Hexagonal Hf3As2S3 from first principles

Hf3As2S3 was derived from Hf3P2S3 (P-62m; itself a randomly generated crystal) by replacing P by As.

We optimised the atoms and lattice with plane-wave PBEsol in VASP, keeping the symmetry. For comparison we relaxed it with the machine-learned potential PET-OMAD-S.

Computing times, on virtual CPUs of a shared server
Method | k-points | One run
PBEsol (VASP) | 6×6×10 | 2.7 min on 1 CPU
PET-OMAD-S | n/a | under 1 s on 1 CPU
One run is the wall time to compute the 8-atom cell from scratch, at fixed geometry with those k-points, plus any analysis of its bands, orbitals and charges, which differs between methods.

The density of states is a broadened average over interpolated bands, and can be 20% or more from the value at the Fermi level itself. The formation energy's elemental references include the S8 molecule.

data_Hf3As2S3
_symmetry_space_group_name_H-M 'P-62m'
_symmetry_Int_Tables_number 189
_cell_length_a 7.095
_cell_length_b 7.095
_cell_length_c 3.622
_cell_angle_alpha 90
_cell_angle_beta 90
_cell_angle_gamma 120
loop_
_atom_site_label
_atom_site_fract_x
_atom_site_fract_y
_atom_site_fract_z
As1 0.3333 0.6667 0
S1 0 0.2511 0.5
Hf1 0 0.6036 0.5

At 0 K, PET-OMAD-S finds almost no stiffness against one strain.

Property | Method and value
Formation energy (eV/atom) | PBEsol gives −1.159, PET-OMAD-S gives −1.162
Volume per atom (Å³) | PBEsol gives 19.73, PET-OMAD-S gives 19.84
Density of states at E_F (states/eV per atom) | PBEsol gives 0.17

It has no band gap in PBEsol, and the states at the Fermi level are mainly As p, Hf d and S p.